Relaxed structures: amorphous SiO2/HfO2 with an oxide layer of 75% Ra and 25% Ce

Each slab has the added oxide between SiO2 below and HfO2 above. Learned potentials melted, quenched and relaxed it. DFT then relaxed only its middle, for up to 12 steps.

A slab (Ce2Hf24O106Ra6Si24), relaxed in r2SCAN:
162
Lattice="10.5 0 0 0 10.5 0 0 0 30" pbc="T T F"
O 8.869 8.301 5.283
O 10.175 5.834 5.404
O 0.759 0.532 5.54
O 6.502 7.397 5.53
O 6.655 10.052 5.533
O 0.396 3.266 5.586
O 6.299 2.237 5.669
O 8.28 4 5.684
O 0.887 8.255 5.845
Si 7.415 8.677 5.927
Si 10.03 7.358 5.971
Si 9.808 4.388 6.079
O 5.803 4.938 6.082
Si 6.811 3.659 6.276
Si 0.844 1.93 6.391
Si 6.358 0.833 6.514
Si 0.954 9.727 6.526
Si 6.037 6.415 6.725
O 2.39 1.992 6.954
O 4.859 0.7 7.23
O 2.43 9.941 7.194
O 7.738 0.859 7.413
O 4.779 7.23 7.367
O 9.678 7.114 7.534
O 10.159 9.803 7.548
O 10.222 1.77 7.59
O 7.6 8.695 7.569
Si 3.263 0.778 7.664
O 9.866 4.404 7.693
O 6.827 3.411 7.872
O 7.197 6.24 7.884
Si 9.21 0.554 8.06
Si 8.287 7.394 8.302
O 2.878 5.903 8.434
O 1.562 3.736 8.54
O 4.265 3.652 8.691
Si 3.914 7.117 8.71
Si 5.787 3.239 9.062
Si 0.092 4.146 9.065
Si 2.903 4.407 9.086
O 3.617 8.614 9.196
O 3.204 0.656 9.282
O 5.688 1.711 9.64
O 9.056 0.621 9.702
O 8.688 7.67 9.815
O 9.918 3.008 9.954
O 0.071 5.476 9.987
O 4.659 6.401 10.047
Si 3.468 9.871 10.237
O 0.863 0.585 10.401
Ce 10.409 9.065 10.516
O 6.264 3.795 10.557
Si 10.162 1.593 10.671
O 2.682 4.12 10.661
O 6.915 9.303 10.787
Si 5.82 2.314 11.17
O 2.306 9.219 11.228
O 4.574 10.315 11.318
O 1.81 6.681 11.384
Si 0.393 5.854 11.525
Si 4.813 6.275 11.688
Si 6.141 10.21 11.832
O 6.685 1.274 12.018
O 4.455 2.53 12.013
Si 3.325 3.694 12.072
O 6.339 6.226 12.103
O 9.525 9.542 12.103
O 10.24 2.032 12.249
O 9.947 6.985 12.163
Si 2.503 7.9 12.234
O 4.079 7.608 12.309
Ce 7.675 7.866 12.278
O 0.331 4.611 12.521
O 4.052 5.062 12.515
O 2.212 3.005 13.018
Si 0.544 3.128 13.205
O 6.274 9.513 13.265
O 1.74 8.214 13.572
O 8.348 7.714 14.234
Hf 10.353 7.646 14.318
Ra 4.021 0.407 14.485
O 0.221 3.027 14.738
O 10.465 6.339 15.67
O 10.492 9.004 15.709
O 3.356 1.812 16.4
O 2.401 7.019 16.396
O 4.826 9.478 16.475
Ra 0.819 0.916 16.624
Ra 2.529 4.324 16.593
Ra 7.413 8.732 16.64
Ra 9.033 4.22 16.884
O 5.375 6.626 17
O 8.75 1.44 17.186
Hf 0.71 7.838 17.253
Hf 3.847 7.99 17.265
O 2.198 9.087 17.956
O 0.553 3.462 18.406
O 0.036 6.341 18.396
O 9.979 9.279 18.402
Ra 4.387 0.771 18.724
O 7.073 4.505 18.731
O 4.033 4.674 18.758
Hf 5.69 5.972 18.848
Hf 8.81 0.769 18.972
O 7.151 10.14 19.031
O 7.061 7.39 19.199
O 4.219 7.545 19.243
O 0.355 0.896 19.523
O 8.755 2.48 20.019
O 2.584 2.379 20.063
Hf 0.644 2.793 20.166
Hf 0.339 9.381 20.269
O 5.521 2.678 20.382
Hf 0.079 6.23 20.358
O 1.593 7.646 20.41
Hf 7.258 3.696 20.513
Hf 3.824 3.846 20.496
Hf 7.396 8.788 20.51
O 9.421 7.833 20.632
O 1.826 4.831 20.915
O 9.08 4.955 20.949
O 5.547 5.214 20.944
Hf 3.476 8.304 20.907
O 2.281 9.97 20.933
O 8.986 10.224 20.943
O 5.416 9.275 20.999
O 0.266 1.379 22.563
O 3.77 1.374 22.562
O 7.274 1.378 22.567
O 0.27 6.629 22.575
O 3.772 6.624 22.572
O 7.277 6.627 22.571
O 0.273 4.102 22.771
O 3.77 4.098 22.761
O 7.275 4.101 22.766
O 0.274 9.349 22.763
O 3.775 9.347 22.757
O 7.278 9.349 22.76
Hf 2.025 10.464 23.042
Hf 5.526 10.465 23.046
Hf 9.025 10.468 23.049
Hf 2.023 5.216 23.058
Hf 5.522 5.215 23.052
Hf 9.024 5.218 23.059
Hf 3.77 2.626 24.148
Hf 0.272 2.626 24.153
Hf 7.272 2.629 24.153
Hf 0.275 7.883 24.158
Hf 3.776 7.88 24.152
Hf 7.277 7.881 24.153
O 2.02 1.333 24.514
O 5.522 1.334 24.519
O 9.022 1.336 24.523
O 2.025 6.588 24.529
O 5.527 6.585 24.523
O 9.024 6.588 24.533
O 2.024 3.775 24.585
O 5.519 3.775 24.576
O 9.022 3.777 24.585
O 2.027 9.03 24.576
O 5.526 9.027 24.574
O 9.026 9.032 24.581

A slab (Ce2Hf24O106Ra6Si24), relaxed in r2SCAN:
162
Lattice="10.5 0 0 0 10.5 0 0 0 30" pbc="T T F"
O 4.819 0.511 5.198
O 2.461 5.691 5.362
O 5.513 8.206 5.35
O 10.147 10.12 5.438
O 2.208 0.648 5.526
O 5.112 5.533 5.539
O 7.657 6.452 5.503
O 1.726 8.403 5.465
O 7.354 10.024 5.466
O 3.628 3.132 5.552
O 10.402 6.494 5.732
Si 5.764 9.775 5.793
Si 3.611 1.467 5.875
Si 6.106 6.777 5.942
Si 1.202 9.896 5.945
Si 3.704 4.766 5.965
Si 1.471 6.856 6
Si 8.765 9.824 6.283
Si 8.962 6.721 6.474
O 8.879 8.307 6.879
O 5.441 9.821 7.401
O 8.666 0.412 7.473
O 3.866 1.414 7.475
O 6.324 6.992 7.547
O 1.096 9.805 7.549
O 8.414 3.063 7.62
O 3.632 4.993 7.585
O 1.766 6.825 7.609
O 8.94 5.704 7.754
Si 5.03 0.634 8.292
O 6.371 1.542 8.342
Si 7.987 1.631 8.269
Si 3.048 6.274 8.43
Si 8.961 4.293 8.55
O 4.09 7.516 8.628
O 0.04 3.918 8.911
Si 1.014 10.155 9.131
O 1.027 1.282 9.224
Ce 6.681 7.502 9.537
O 8.947 1.791 9.628
O 4.637 10.213 9.603
O 7.83 4.528 9.708
Si 3.777 8.795 9.725
Si 10.492 2.435 9.771
O 2.277 9.319 9.767
O 2.874 5.853 9.98
O 10.278 9.574 9.956
O 5.507 5.603 10.411
O 7.852 8.96 10.403
O 4.369 7.907 10.972
Si 6.898 4.814 11.058
Si 4.064 6.186 11.079
O 0.434 2.811 11.241
Si 9.289 9.16 11.184
O 7.63 6.272 11.495
O 9.77 7.675 11.708
O 6.633 3.744 12.121
O 9.727 4.915 12.268
O 9.206 10.268 12.32
Si 9.045 6.376 12.388
O 3.77 5.779 12.521
Si 10.435 3.432 12.677
O 9.262 2.35 13.115
Si 9.006 0.776 13.649
O 1.03 3.587 13.773
O 8.693 6.707 13.902
O 7.476 0.773 14.194
O 10.084 0.425 14.773
Ra 7.403 3.593 14.791
Ra 3.878 6.481 14.877
O 6.41 6.119 15.135
Si 7.78 6.938 15.26
O 7.572 8.497 15.578
Ce 6.051 10.321 15.813
Ra 1.133 2.146 15.925
O 4.798 8.617 16.335
O 4.082 0.635 16.48
O 8.702 6.26 16.45
O 2.194 8.012 16.463
O 1.398 5.263 16.604
O 9.276 3.405 17.015
O 6.2 3.398 17.093
Ra 9.65 9.427 17.125
Si 1.754 6.704 17.305
O 7.023 0.158 17.538
Hf 3.386 9.584 17.543
Hf 9.887 5.119 17.626
O 1.549 0.095 17.771
O 0.324 7.053 18.038
Ra 3.794 3.751 18.281
Ra 6.348 7.274 18.3
O 2.808 6.483 18.519
Hf 7.179 3.369 18.731
O 4.977 9.498 18.992
O 8.549 5.028 19.136
O 8.236 1.712 19.409
O 5.948 4.905 19.41
O 3.056 1.55 19.478
O 2.623 8.961 19.503
O 5.722 2.091 19.6
O 0.789 4.922 19.6
O 7.922 9.042 19.564
Hf 6.605 0.202 19.662
O 0.202 9.047 19.704
O 0.459 2.229 19.786
Hf 1.434 0.313 19.851
Hf 1.335 7.311 19.97
Si 0.919 3.604 20.563
O 4.977 7.175 20.835
Hf 3.994 8.883 21.035
Hf 4.119 1.781 21.134
Hf 8.969 5.423 21.133
O 10.108 7.089 21.106
Hf 9.2 9.025 21.069
Hf 9.185 1.833 21.152
O 5.213 0.056 21.274
O 10.347 0.262 21.316
Hf 5.679 5.372 21.336
O 4.688 3.69 21.378
O 7.815 0.224 21.54
O 2.225 3.418 21.457
O 7.506 3.913 21.537
O 2.593 0.135 21.565
O 10.111 3.713 21.554
O 7.5 6.75 21.553
O 2.411 7.401 21.586
O 3.671 1.895 23.211
O 8.924 1.895 23.229
O 3.666 5.393 23.21
O 8.919 5.399 23.228
O 3.672 8.908 23.212
O 8.927 8.905 23.229
O 1.141 1.895 23.415
O 6.398 1.897 23.421
O 1.139 5.394 23.412
O 6.393 5.399 23.415
O 1.144 8.897 23.417
O 6.399 8.9 23.42
Hf 2.259 0.147 23.697
Hf 7.513 0.148 23.714
Hf 2.255 3.645 23.695
Hf 7.509 3.648 23.711
Hf 2.253 7.146 23.693
Hf 7.508 7.148 23.712
Hf 4.918 1.896 24.802
Hf 10.175 1.893 24.812
Hf 4.917 5.396 24.799
Hf 10.173 5.393 24.811
Hf 4.921 8.9 24.8
Hf 10.178 8.895 24.812
O 0.825 0.144 25.232
O 6.067 0.147 25.234
O 8.882 0.147 25.191
O 3.627 0.152 25.173
O 0.82 3.644 25.23
O 3.624 3.648 25.168
O 6.064 3.65 25.229
O 8.877 3.646 25.185
O 0.821 7.141 25.227
O 3.624 7.149 25.163
O 6.063 7.147 25.23
O 8.878 7.148 25.185

A slab (Ce2Hf24O106Ra6Si24), relaxed in r2SCAN:
162
Lattice="10.5 0 0 0 10.5 0 0 0 30" pbc="T T F"
O 3.032 5.545 5.392
O 1.016 7.548 5.426
O 3.666 2.724 5.468
O 10.329 9.98 5.617
O 8.821 7.913 5.693
O 6.169 8.656 5.817
O 4.324 0.111 5.853
O 1.853 0.997 6
O 9.912 2.078 6.113
O 6.963 6.157 6.056
Si 2.386 6.914 6.074
O 3.54 8.05 6.054
Si 10.304 8.427 6.095
Si 3.625 4.202 6.158
Si 3.38 1.358 6.32
Si 0.332 0.782 6.435
Si 7.364 7.682 6.36
Si 4.714 9.126 6.398
O 7.902 3.769 6.545
O 5.187 4.408 6.525
O 10.488 4.592 6.837
Si 6.7 4.818 6.902
Si 9.413 3.357 6.98
O 2.556 3.998 7.381
O 1.871 6.428 7.557
O 10.494 8.426 7.725
Si 1.29 4.928 7.793
O 3.558 1.579 7.927
O 0.295 0.471 8.039
O 7.48 7.823 7.96
O 4.841 9.188 7.999
O 6.269 2.065 8.444
O 9.469 2.91 8.541
O 6.757 5.049 8.514
Si 10.331 9.633 8.814
Si 6.389 3.497 9.118
O 4.723 3.605 9.141
Si 4.434 1.942 9.202
O 0.882 4.588 9.309
O 8.794 9.624 9.335
Si 7.706 8.407 9.504
Si 4.901 9.55 9.555
Si 10.283 3.503 9.831
O 4.929 0.588 9.972
O 0.84 9.226 9.993
O 6.247 8.839 10.075
O 3.541 8.922 10.204
O 3.191 2.324 10.308
O 0.518 2.273 10.587
O 6.842 3.445 10.667
O 9.285 4.328 10.786
O 8.232 7.501 10.759
Si 2.143 9.31 10.91
Ce 4.58 5.043 11.149
Si 1.969 1.907 11.224
O 2.072 0.303 11.573
O 2.594 5.673 11.588
Si 7.952 4.112 11.705
O 7.072 5.528 11.917
O 2.023 8.257 12.141
Si 7.88 6.968 12.304
O 2.092 2.761 12.593
O 4.658 3.666 12.555
Si 2.662 6.851 12.734
O 4.337 6.937 12.725
O 8.322 3.423 13.055
O 6.729 7.843 13.081
O 9.079 6.659 13.279
Si 3.465 2.981 13.515
Si 5.349 7.595 13.95
O 3.949 1.59 14.071
O 2.045 6.657 14.181
Ra 0.212 4.258 14.38
Ra 2.266 9.987 14.364
O 3.144 4.096 14.609
O 4.671 8.891 14.562
O 5.512 6.448 15.078
Ra 6.683 3.771 15.165
O 0.783 1.865 15.366
Ra 8.925 7.462 16.064
Ce 3.347 5.879 16.285
O 6.152 1.263 16.44
Ra 3.405 2.094 16.628
O 0.93 9.899 16.588
O 8.61 10.393 16.578
O 8.726 4.901 16.695
Hf 10.384 1.135 16.897
O 4.841 4.426 16.975
O 1.893 4.59 16.976
Si 7.544 1.021 17.146
O 8.555 2.313 17.252
O 2.799 7.918 17.276
Ra 5.245 9.176 17.435
O 0.733 2.427 18.291
Hf 1.628 9.147 18.356
O 10.262 7.981 18.541
O 7.426 8.092 18.457
O 3.111 0.078 18.601
Hf 8.54 4.246 18.565
O 7.299 0.364 18.665
O 6.907 5.533 18.684
O 10.424 0.081 18.829
O 3.395 5.618 18.814
Hf 5.165 4.421 18.936
O 10.425 5.117 18.922
O 3.712 2.965 19.147
O 6.588 3.026 19.113
Hf 1.747 4.173 19.071
Hf 8.798 9.333 19.205
O 8.926 2.697 20.039
O 5.141 7.908 19.987
O 1.812 7.96 20.065
Hf 10.42 6.698 20.242
Hf 6.982 6.908 20.192
Hf 3.311 1.296 20.266
Hf 0.095 1.566 20.264
Hf 7.136 1.56 20.329
Hf 3.48 6.9 20.361
O 1.68 2.765 20.59
O 8.631 5.51 20.638
O 5.24 0.702 20.681
O 8.743 8.02 20.681
O 1.671 0.202 20.807
O 8.705 0.229 20.795
O 5.211 5.434 20.764
O 1.681 5.498 20.761
O 3.46 1.425 22.403
O 6.963 1.419 22.412
O 10.453 1.423 22.408
O 3.458 6.67 22.404
O 6.955 6.669 22.408
O 10.449 6.67 22.408
O 3.456 4.149 22.597
O 6.954 4.142 22.597
O 10.453 4.146 22.597
O 3.461 9.4 22.588
O 6.963 9.395 22.599
O 10.457 9.398 22.599
Hf 1.71 0.018 22.886
Hf 5.214 0.018 22.886
Hf 8.71 0.018 22.897
Hf 1.704 5.266 22.89
Hf 5.207 5.266 22.891
Hf 8.702 5.265 22.89
Hf 3.457 2.683 23.986
Hf 6.956 2.681 23.992
Hf 10.455 2.681 23.989
Hf 3.457 7.935 23.981
Hf 6.956 7.93 23.99
Hf 10.454 7.932 23.988
O 1.712 1.393 24.354
O 5.208 1.394 24.355
O 8.71 1.393 24.369
O 1.705 3.834 24.417
O 5.205 3.835 24.421
O 8.704 3.833 24.417
O 1.705 6.646 24.354
O 5.207 6.644 24.36
O 8.704 6.641 24.36
O 1.71 9.085 24.411
O 5.205 9.085 24.412
O 8.707 9.083 24.424

A slab (Ce2Hf24O106Ra6Si24), relaxed in r2SCAN:
162
Lattice="10.5 0 0 0 10.5 0 0 0 30" pbc="T T F"
O 9.397 2.346 5.321
O 8.346 4.826 5.328
O 0.727 4.237 5.354
Si 9.644 3.925 5.723
O 1.41 1.772 5.791
O 10.32 10.194 5.812
O 6.551 6.678 5.934
O 3.377 3.662 5.998
Si 10.37 1.303 6.107
Si 1.814 3.294 6.201
O 2.364 9.515 6.316
Si 7.235 5.285 6.444
O 4.699 8.564 6.54
O 6.019 4.172 6.589
Si 0.819 9.331 6.766
O 4.219 6.012 6.859
Si 5.361 7.169 6.926
Si 4.443 4.417 6.982
O 0.429 7.787 7.095
O 9.6 4.135 7.31
Si 3.451 9.07 7.444
O 9.992 1.498 7.688
O 1.483 3.366 7.799
O 7.773 5.666 7.954
O 2.749 7.837 8.282
O 0.869 9.965 8.267
Si 0.24 4.218 8.428
Si 1.226 7.245 8.443
O 4.053 10.207 8.447
O 4.112 3.984 8.507
O 0.948 5.666 8.54
O 5.928 7.349 8.454
Si 10.428 0.563 8.942
Si 7.12 6.505 9.142
O 6.41 0.547 9.307
O 9.007 0.041 9.558
Si 4.818 0.449 9.674
O 8.2 2.539 9.747
O 4.228 1.921 9.86
Si 3.593 3.383 9.919
O 10.069 4.179 9.871
O 8.28 7.373 9.868
Si 7.773 0.997 10.03
O 0.897 7.667 10.002
O 0.854 1.107 10.096
O 6.581 5.526 10.314
O 2.12 3.178 10.65
Si 9.11 3.337 10.837
O 4.219 4.528 10.875
O 4.675 10.3 11.141
Si 1.154 2.043 11.37
Si 8.352 7.809 11.423
Si 0.856 7.56 11.621
O 7.45 9.136 11.575
O 7.695 1.123 11.651
O 10.166 2.593 11.806
Si 7.05 5.311 11.836
O 8.18 4.155 11.884
O 9.823 7.976 11.99
O 1.06 6.069 12.296
O 7.651 6.696 12.446
O 1.75 8.639 12.399
Si 4.345 4.393 12.459
O 1.682 1.255 12.655
Si 4.845 10.036 12.722
Si 7.673 10.336 12.66
O 4.202 2.878 12.863
O 5.833 4.981 12.86
O 4.86 8.447 12.854
O 3.386 5.473 13.231
O 6.239 0.057 13.433
O 3.772 0.3 13.7
Si 1.749 5.447 13.661
O 8.864 10.197 13.66
O 1.544 3.845 13.91
Hf 1.931 9.75 14.039
Hf 2.845 2.292 14.213
Ce 4.873 7.023 14.412
Ra 8.53 2.231 14.731
O 1.45 6.287 14.985
O 3.275 8.634 15.011
Ra 8.882 7.998 15.328
O 1.753 0.946 15.45
O 0.812 8.984 15.48
O 3.927 3.079 15.658
O 6.16 7.958 15.883
O 3.968 6.292 16.038
O 9.425 3.936 16.288
O 6.543 2.118 16.45
Ra 4.937 10.482 16.398
O 6.592 5.18 16.555
Hf 2.207 7.637 16.631
O 9.161 10.485 16.664
Hf 0.506 0.072 17.027
Hf 5.398 3.541 17.084
Ra 1.524 3.954 17.05
O 9.433 6.597 17.606
Hf 5.503 6.958 17.584
Hf 8.484 4.816 17.691
O 3.829 8.203 17.697
O 1.21 8.983 18.024
O 1.694 6.322 18.059
O 4.288 2.233 18.25
O 0.528 1.622 18.307
O 4.453 5.294 18.317
O 7.072 3.625 18.801
O 6.114 8.681 18.808
Ra 7.533 0.814 18.931
O 7.043 6.24 18.854
O 9.928 4.266 19.144
Ce 0.03 7.014 19.392
O 8.987 8.67 19.641
O 2.289 3.894 19.86
Hf 0.257 2.588 20.091
Hf 3.489 5.439 20.063
Ra 3.286 9.309 20.087
Hf 3.792 2.345 20.183
Hf 7.324 7.845 20.162
Hf 6.77 4.808 20.386
O 9.174 1.605 20.648
O 4.958 4.003 20.59
O 5.192 1.052 20.685
O 1.993 1.379 20.661
O 8.58 6.243 20.737
O 5.438 6.491 20.731
O 2.03 6.71 20.673
O 0.128 2.705 22.331
O 3.634 2.701 22.329
O 7.135 2.703 22.33
O 0.127 7.956 22.344
O 3.634 7.952 22.341
O 7.135 7.955 22.343
O 0.135 0.176 22.53
O 3.636 0.174 22.527
O 7.137 0.174 22.53
O 0.137 5.429 22.537
O 3.636 5.427 22.533
O 7.138 5.428 22.535
Hf 1.886 1.29 22.812
Hf 5.387 1.289 22.813
Hf 8.885 1.292 22.815
Hf 1.886 6.542 22.827
Hf 5.388 6.541 22.826
Hf 8.886 6.545 22.83
Hf 0.136 3.953 23.919
Hf 3.636 3.952 23.915
Hf 7.137 3.952 23.918
Hf 0.135 9.209 23.925
Hf 3.636 9.208 23.922
Hf 7.136 9.207 23.924
O 1.885 2.659 24.283
O 5.386 2.658 24.285
O 8.884 2.66 24.29
O 1.89 5.1 24.349
O 5.386 5.099 24.348
O 1.883 7.913 24.297
O 5.385 7.912 24.298
O 8.883 7.913 24.305
O 1.887 10.355 24.343
O 5.385 10.354 24.344
O 8.886 10.356 24.346
O 8.888 5.101 24.351

A slab (Ce2Hf24O106Ra6Si24), relaxed in r2SCAN:
162
Lattice="10.5 0 0 0 10.5 0 0 0 30" pbc="T T F"
O 9.19 0.723 5.289
O 6.332 1.3 5.268
O 3.861 0.31 5.432
O 1.359 10.039 5.515
O 3.289 8.157 5.695
O 3.444 5.372 5.848
Si 7.74 1.018 6.043
Si 4.929 1.329 6.122
Si 2.856 9.693 6.078
Si 10.483 0.13 6.16
O 4.402 2.863 6.202
Si 3.821 6.833 6.474
O 5.456 6.79 6.492
O 1.947 3.514 6.847
Si 3.469 4.04 6.798
O 7.414 4.981 6.761
O 7.447 10.14 6.825
O 8.003 7.577 6.858
O 0.426 1.409 7.03
O 7.867 2.301 7.029
O 9.841 3.925 6.996
O 9.927 9.384 7.034
Si 6.879 6.454 7.186
Si 0.567 2.962 7.422
Si 8.284 3.799 7.457
Si 8.409 9.022 7.463
O 5.157 0.792 7.656
O 3.045 9.826 7.708
O 3.082 6.84 7.953
O 3.98 4.497 8.303
O 5.314 8.679 8.476
Si 4.472 10.071 8.481
O 6.716 6.516 8.805
O 0.556 2.949 9.04
O 8.104 3.951 9.049
Si 3.426 5.805 9.145
O 8.279 9.181 9.055
Si 5.729 7.52 9.581
O 3.949 0.007 9.991
O 2.169 5.444 10.071
O 4.497 6.607 10.089
O 7.099 1.607 10.298
Si 7.989 2.896 10.33
O 1.412 1.066 10.468
Si 0.559 2.459 10.54
Si 8.154 8.582 10.543
O 9.051 7.246 10.818
O 6.562 8.225 10.788
Si 2.586 0.049 10.867
O 9.501 2.471 10.959
O 1.937 9.073 11.22
O 7.329 3.913 11.436
O 1.401 3.427 11.555
Si 1.79 5.008 11.593
O 8.608 9.657 11.672
O 0.488 5.858 12.062
Si 9.577 6.621 12.227
O 2.885 0.306 12.515
O 3.108 5.282 12.506
Ra 6.435 1.262 12.816
Si 1.823 9.471 12.841
Si 7.279 4.584 12.881
O 5.762 5.286 13.024
O 8.45 5.729 12.957
O 4.295 2.956 13.096
Si 9.423 9.467 13.082
O 0.365 10.21 13.056
Si 4.324 4.533 13.319
O 9.795 7.877 13.261
O 2.301 8.543 13.982
O 7.447 3.529 14.058
O 8.484 10.069 14.221
Ce 2.689 1.855 14.5
O 1.672 3.898 14.696
O 4.098 4.868 14.933
Ra 4.405 7.677 15.095
O 7.165 7.621 15.334
O 4.424 1.079 15.443
O 1.607 0.78 15.706
Si 2.585 4.773 15.718
Hf 7.561 9.405 15.976
O 2.277 6.297 16.076
O 7.185 0.984 16.168
Ra 7.055 5.046 16.233
Ra 10.279 6.834 16.225
Ra 9.801 1.774 16.512
O 2.694 3.819 17.011
O 5.752 9.372 17.03
O 9.11 9.23 17.086
Ce 5.46 1.297 17.287
O 9.48 4.471 17.274
O 5.59 3.425 17.609
Ra 2.336 9.426 18.055
O 0.156 0.136 18.738
O 3.602 1.996 18.785
O 4.434 7.463 18.76
O 0.276 7.839 18.839
O 0.497 2.652 18.921
O 7.672 7.749 18.924
O 7.788 2.612 19.032
Hf 2.34 3.645 18.956
O 7.467 5.101 19.023
Hf 5.922 8.809 19.006
Hf 9.42 4.051 19.2
Hf 9.266 9.234 19.232
O 7.394 10.346 19.252
O 1.018 5.142 19.392
Hf 5.926 3.903 19.519
O 4.753 10.346 19.458
O 3.933 4.741 19.626
Hf 0.528 1.231 20.457
Hf 4.212 6.548 20.522
Hf 7.625 6.509 20.547
Hf 0.516 6.723 20.485
O 2.176 0.033 20.573
Hf 3.781 1.149 20.595
Hf 7.781 1.338 20.564
O 9.352 5.443 20.683
O 9.365 0.086 20.867
O 5.818 2.34 20.884
O 2.39 7.433 20.934
O 2.292 2.659 20.961
O 9.381 2.652 21.009
O 5.923 5.385 20.956
O 5.849 7.943 20.965
O 9.299 7.945 20.999
O 0.589 1.452 22.662
O 4.085 1.453 22.663
O 7.588 1.452 22.663
O 0.589 6.703 22.666
O 4.086 6.702 22.667
O 7.585 6.704 22.667
O 0.586 3.974 22.855
O 4.087 3.975 22.859
O 7.587 3.975 22.857
O 0.586 9.224 22.857
O 4.09 9.227 22.856
O 7.586 9.224 22.86
Hf 2.336 2.857 23.147
Hf 5.836 2.857 23.148
Hf 9.337 2.856 23.147
Hf 2.338 8.107 23.15
Hf 5.835 8.105 23.153
Hf 9.337 8.106 23.151
Hf 0.587 0.191 24.243
Hf 4.088 0.191 24.245
Hf 7.587 0.19 24.246
Hf 0.587 5.44 24.245
Hf 4.086 5.441 24.248
Hf 7.587 5.44 24.246
O 2.335 1.48 24.62
O 5.838 1.475 24.615
O 9.336 1.476 24.616
O 2.337 6.731 24.623
O 5.834 6.726 24.622
O 9.337 6.727 24.62
O 2.334 4.289 24.674
O 5.838 4.285 24.677
O 9.337 4.287 24.674
O 2.338 9.541 24.673
O 5.836 9.534 24.681
O 9.337 9.537 24.678

A slab (Ce2Hf24O106Ra6Si24), relaxed in r2SCAN:
162
Lattice="10.5 0 0 0 10.5 0 0 0 30" pbc="T T F"
O 3.067 4.83 5.235
O 4.667 7.1 5.303
O 5.625 4.54 5.355
O 2.52 8.545 5.43
O 5.421 1.825 5.615
O 1.335 2.779 5.644
Si 4.436 5.567 5.749
O 4.965 9.688 5.747
O 0.708 10.421 5.687
O 0.04 7.7 5.765
O 9.241 5.176 5.875
Si 4.02 8.399 6.039
O 3.071 0.876 6.136
O 7.597 3.036 6.114
Si 1.106 8.886 6.147
Si 5.995 3.208 6.22
Si 1.522 1.25 6.25
Si 2.011 4.146 6.277
Si 4.64 0.647 6.381
Si 10.241 6.297 6.543
O 1.077 5.396 6.731
Si 8.636 4.002 6.845
O 4.352 5.691 7.37
O 9.753 3.099 7.586
O 2.792 3.655 7.63
O 5.402 3.393 7.744
O 3.855 8.33 7.669
O 1.115 1.322 7.795
O 1.316 8.785 7.774
O 5.012 0.699 7.965
O 7.817 4.798 8.001
O 9.558 6.74 7.962
Si 4.153 4.334 8.229
Si 10.461 2.067 8.603
Si 2.661 8.774 8.691
Si 8.626 5.834 8.931
O 9.37 1.011 9.195
O 2.917 10.254 9.268
Si 4.245 0.648 9.377
O 7.601 6.819 9.701
O 4.05 2.164 9.839
O 4.254 4.755 9.775
O 0.518 2.88 9.884
O 2.435 7.769 9.905
O 9.623 5.099 9.986
O 7.831 9.531 10.02
Si 8.617 0.398 10.494
O 5.121 10.484 10.626
Si 0.314 4.257 10.705
O 1.779 4.961 10.734
Si 7.713 8.062 10.727
Si 3.357 5.011 11.122
O 7.664 1.479 11.259
Ce 5.444 2.554 11.45
Si 2.716 7.705 11.496
O 9.717 10.381 11.624
O 3.735 6.477 11.7
O 9.05 7.883 11.657
O 6.485 8.02 11.781
O 3.295 9.103 12.032
Si 4.415 10.242 12.124
O 3.898 3.953 12.194
O 10.334 3.991 12.229
O 1.374 7.367 12.29
O 3.945 1.213 12.512
Si 9.375 9.146 12.636
Si 6.553 8.621 13.32
O 5.458 9.848 13.297
O 6.273 2.65 13.373
O 7.959 9.569 13.38
Ce 8.161 1.661 13.762
Si 10.361 4.399 13.808
Si 0.854 7.365 13.832
O 10.354 8.687 13.82
O 10.003 1.206 13.973
O 10.41 6.015 13.984
O 9.062 3.716 14.521
O 6.379 7.629 14.493
O 1.099 3.708 14.62
Ra 3.647 2.743 14.711
O 1.882 7.512 15.012
Hf 0.054 2.257 15.833
Ra 6.947 5.728 16.199
O 1.419 0.936 16.305
O 8.843 1.373 16.396
O 4.456 4.448 16.744
Ra 3.833 9.205 16.661
Ra 1.949 5.497 16.911
Ra 10.245 9.127 16.894
O 3.763 1.75 17.178
O 8.809 7.077 17.449
O 6.675 2.729 17.497
O 0.511 3.12 17.529
O 5.423 7.472 17.573
O 1.92 7.9 17.973
Hf 4.824 3.133 18.09
Hf 1.951 1.63 18.231
Hf 8.159 1.762 18.339
O 2.902 0.045 18.944
O 7.155 0.242 18.911
O 0.073 0.794 19.024
O 7.029 5.63 19.112
O 0.2 5.858 19.17
O 2.821 3.282 19.279
O 3.565 6.187 19.389
Hf 8.874 6.805 19.369
Hf 5.529 7.107 19.427
Hf 1.588 7.203 19.78
O 10.177 8.385 19.757
O 8.189 3.029 19.896
O 5.286 3.572 20.063
O 7.351 8.081 20.092
O 4.924 8.838 20.231
Ra 0.186 3.562 20.587
Hf 3.637 4.707 20.731
Hf 6.875 9.922 20.713
Hf 0.154 10.102 20.717
Hf 7.056 4.452 20.761
Hf 3.481 10.13 20.79
O 1.916 8.788 20.95
O 8.769 0.249 21.236
O 8.67 5.643 21.198
O 5.27 0.615 21.289
O 1.751 0.837 21.294
O 1.918 5.698 21.284
O 5.343 5.8 21.273
O 0.039 4.582 22.918
O 3.537 4.58 22.919
O 7.036 4.581 22.918
O 0.038 9.832 22.916
O 3.537 9.831 22.917
O 7.038 9.831 22.915
O 0.04 1.859 23.111
O 3.539 1.858 23.112
O 7.038 1.858 23.11
O 0.039 7.109 23.111
O 3.538 7.107 23.114
O 7.039 7.108 23.11
Hf 1.788 0.746 23.401
Hf 5.288 0.745 23.4
Hf 8.789 0.746 23.399
Hf 1.788 5.995 23.403
Hf 5.288 5.994 23.402
Hf 8.789 5.995 23.402
Hf 0.039 3.33 24.5
Hf 3.539 3.33 24.502
Hf 7.038 3.33 24.501
Hf 0.039 8.582 24.501
Hf 3.539 8.581 24.502
Hf 7.039 8.581 24.498
O 1.789 2.183 24.925
O 5.288 2.185 24.925
O 8.788 2.183 24.924
O 1.786 4.625 24.878
O 5.288 4.626 24.877
O 8.788 4.624 24.874
O 1.788 7.434 24.927
O 5.29 7.436 24.924
O 8.789 7.434 24.926
O 1.786 9.876 24.875
O 5.289 9.876 24.874
O 8.787 9.875 24.872
